Relaxed crystal structures

Mg4TeSe2S (P-4m2), relaxed in r2SCAN+rVV10:
{"group": "P-4m2", "cell": {"a": 4.259, "c": 11.794}, "sites": [["Mg", "2g", 0, 0.5, 0.1467], ["Mg", "2g", 0, 0.5, 0.6077], ["Te", "1a", 0, 0, 0], ["Se", "2f", 0.5, 0.5, 0.2702], ["S", "1d", 0, 0, 0.5]]}
